Relaxed structures: Fd-3m ZnGa2O4(110) on F-43m CdSe(110)

1 cell of ZnGa2O4(110) on 2 of CdSe(110), with [1-10] along [001]; the film is strained by +3.8% and +3.8% in the plane and −2.5% along its normal. The learned potential PET-MAD placed the film on the substrate, for up to three pairs of terminations. DFT then relaxed up to 6 Å on each side of the interface, with the rest of the substrate held and the rest of the film rigid, and the same atoms of each slab alone.

The interface (22 Cd, 28 Ga, 56 O, 22 Se and 14 Zn atoms), relaxed in r2SCAN+rVV10:
142
Lattice="0 6.1109 0 -8.6421 0 0 0 0 56" pbc="T T F"
Se -6.476 1.693 6.65
Se -2.155 1.693 6.65
Cd -8.637 0.479 7.382
Cd -4.316 0.479 7.382
Cd -6.477 3.071 8.874
Cd -2.156 3.071 8.874
Se -8.639 4.598 9.044
Se -4.318 4.598 9.044
Se -6.477 1.574 11.112
Se -2.156 1.574 11.112
Cd -8.637 0.041 11.201
Cd -4.316 0.041 11.201
Cd -6.482 3.055 13.306
Cd -2.16 3.055 13.306
Se -4.321 4.583 13.306
Se 0 4.583 13.306
Cd -4.321 0 15.467
Cd 0 0 15.467
Se -6.482 1.528 15.467
Se -2.16 1.528 15.467
Cd -6.482 3.055 17.628
Cd -2.16 3.055 17.628
Se -4.321 4.583 17.628
Se 0 4.583 17.628
Cd -4.321 0 19.788
Cd 0 0 19.788
Se -6.482 1.528 19.788
Se -2.16 1.528 19.788
Cd -6.482 3.055 21.948
Cd -2.16 3.055 21.948
Se -4.321 4.583 21.948
Se 0 4.583 21.948
Cd -8.477 0.184 23.907
Cd -4.452 0.141 23.988
Se -2.153 1.498 24.091
Se -6.457 1.768 24.277
Se -8.579 4.429 25.913
Cd -2.238 3.155 26.166
Se -4.241 4.772 26.22
Cd -6.34 3.529 27.028
Cd -0.124 0.427 27.302
Se -2.116 1.627 28.33
Cd -4.282 0.135 28.385
Se -6.602 1.335 28.375
O -6.644 4.438 29.1
O -1.678 4.513 29.345
Ga -8.407 4.409 29.489
Ga -2.104 2.95 30.606
Zn -5.3 4.265 30.579
O -3.998 5.901 30.595
Zn -7.516 1.352 30.658
O -4.005 2.802 30.665
O -0.033 2.97 30.717
O -8.63 5.819 30.78
Ga -2.048 5.795 30.76
O -2.126 1.307 31.793
Ga -4.231 1.32 31.871
O -1.895 4.344 32.029
O -6.221 1.304 32.124
Ga -8.516 4.348 32.163
O -6.486 4.343 32.183
O -4.315 6.043 33.433
Zn -0.92 1.296 33.452
O -4.32 2.66 33.473
Ga -6.313 2.818 33.489
O -8.367 2.937 33.509
Zn -3.223 4.34 33.517
O -8.368 5.752 33.52
Ga -6.314 5.879 33.471
O -6.226 1.288 34.782
O -6.452 4.345 34.782
Ga -4.179 1.289 34.902
Ga -8.498 4.344 34.901
O -2.13 1.288 35.021
O -1.905 4.343 35.021
Zn -7.464 1.29 36.336
O -4.046 2.671 36.336
Ga -2.017 2.815 36.336
O -8.631 2.962 36.336
Zn -5.213 4.342 36.336
O -8.627 5.73 36.336
Ga -2.018 5.871 36.336
O -4.05 6.013 36.336
O -2.131 1.289 37.652
O -1.905 4.344 37.652
Ga -4.177 1.288 37.771
Ga -8.5 4.344 37.772
O -6.226 1.288 37.891
O -6.451 4.344 37.891
Zn -0.892 1.287 39.206
O -4.306 2.674 39.206
Ga -6.339 2.816 39.206
O -8.371 2.957 39.206
Zn -3.143 4.346 39.206
O -8.367 5.726 39.206
Ga -6.338 5.87 39.206
O -4.31 6.017 39.207
O -6.226 1.288 40.522
O -6.452 4.345 40.522
Ga -4.179 1.289 40.642
Ga -8.498 4.344 40.641
O -2.13 1.288 40.761
O -1.905 4.343 40.761
Zn -7.464 1.29 42.077
O -4.046 2.671 42.077
Ga -2.017 2.815 42.077
O -8.631 2.962 42.077
Zn -5.213 4.342 42.077
O -8.627 5.73 42.077
Ga -2.018 5.871 42.077
O -4.05 6.013 42.076
O -2.131 1.289 43.392
O -1.905 4.344 43.392
Ga -4.177 1.288 43.512
Ga -8.5 4.344 43.513
O -6.226 1.288 43.632
O -6.451 4.344 43.631
Zn -0.932 1.288 44.944
O -4.315 2.651 44.949
Ga -6.287 2.83 44.934
O -8.359 2.926 44.907
Zn -3.252 4.344 44.872
O -8.36 5.761 44.909
Ga -6.288 5.857 44.934
O -4.317 6.037 44.948
O -6.489 4.344 46.247
O -6.218 1.289 46.29
Ga -8.48 4.342 46.266
O -1.866 4.345 46.318
Ga -4.25 1.288 46.614
O -2.092 1.29 46.652
Zn -7.731 1.286 47.423
O -0.066 2.896 47.694
Ga -2.126 2.973 47.661
Ga -2.127 5.715 47.66
O -0.071 5.79 47.69
O -3.984 2.802 47.764
O -3.984 5.885 47.763
Zn -5.284 4.342 48.036
Ga -8.422 4.344 48.982
O -1.69 4.342 49.032
O -6.711 4.346 49.35

The strained slab of Fd-3m ZnGa2O4(110) alone (28 Ga, 56 O and 14 Zn atoms), relaxed in r2SCAN+rVV10:
98
Lattice="0 6.1109 0 -8.6421 0 0 0 0 33.6" pbc="T T F"
O -6.707 4.343 6.653
Ga -8.418 4.343 7.026
O -1.689 4.343 6.969
Zn -5.292 4.343 7.973
O -3.986 2.803 8.254
O -0.061 2.904 8.318
Ga -2.128 2.975 8.344
Ga -2.128 5.711 8.343
O -0.061 5.782 8.317
O -3.986 5.882 8.254
Zn -7.744 1.287 8.6
Ga -4.248 1.287 9.396
O -2.086 1.288 9.353
O -6.219 1.288 9.72
Ga -8.478 4.343 9.739
O -1.866 4.343 9.688
O -6.484 4.343 9.761
Zn -0.933 1.288 11.062
O -4.317 2.65 11.061
Ga -6.288 2.829 11.074
O -8.358 2.928 11.098
Zn -3.25 4.344 11.13
O -8.359 5.759 11.097
Ga -6.288 5.858 11.074
O -4.316 6.038 11.06
O -6.226 1.288 12.375
O -6.452 4.344 12.375
Ga -4.179 1.288 12.496
Ga -8.499 4.343 12.495
O -2.13 1.288 12.614
O -1.905 4.343 12.614
Zn -7.464 1.29 13.93
O -4.046 2.67 13.93
Ga -2.018 2.814 13.93
O -8.632 2.961 13.93
Zn -5.214 4.342 13.93
O -8.627 5.73 13.93
Ga -2.018 5.871 13.93
O -4.051 6.012 13.929
O -2.131 1.289 15.245
O -1.905 4.343 15.245
Ga -4.178 1.288 15.365
Ga -8.5 4.344 15.366
O -6.226 1.287 15.485
O -6.452 4.343 15.484
Zn -0.892 1.286 16.8
O -4.306 2.674 16.8
Ga -6.34 2.815 16.8
O -8.372 2.957 16.799
Zn -3.143 4.346 16.8
O -8.367 5.726 16.8
Ga -6.339 5.87 16.8
O -4.311 6.017 16.8
O -6.226 1.288 18.115
O -6.452 4.344 18.116
Ga -4.179 1.288 18.236
Ga -8.499 4.343 18.235
O -2.13 1.288 18.355
O -1.905 4.343 18.355
Zn -7.464 1.29 19.67
O -4.046 2.67 19.67
Ga -2.018 2.814 19.67
O -8.632 2.961 19.67
Zn -5.214 4.342 19.67
O -8.627 5.73 19.67
Ga -2.018 5.871 19.67
O -4.051 6.012 19.67
O -2.131 1.289 20.986
O -1.905 4.343 20.985
Ga -4.178 1.288 21.105
Ga -8.5 4.344 21.106
O -6.226 1.287 21.225
O -6.452 4.343 21.225
Zn -0.933 1.288 22.538
O -4.316 2.65 22.542
Ga -6.287 2.83 22.528
O -8.36 2.926 22.5
Zn -3.252 4.343 22.465
O -8.36 5.76 22.503
Ga -6.289 5.856 22.528
O -4.317 6.036 22.541
O -6.489 4.344 23.841
O -6.219 1.289 23.884
Ga -8.48 4.342 23.86
O -1.866 4.344 23.912
Ga -4.251 1.287 24.208
O -2.092 1.289 24.246
Zn -7.731 1.286 25.017
O -0.066 2.896 25.288
Ga -2.127 2.973 25.255
Ga -2.127 5.715 25.254
O -0.072 5.79 25.284
O -3.985 2.802 25.357
O -3.985 5.884 25.357
Zn -5.284 4.342 25.63
Ga -8.423 4.344 26.575
O -1.691 4.342 26.626
O -6.712 4.345 26.943
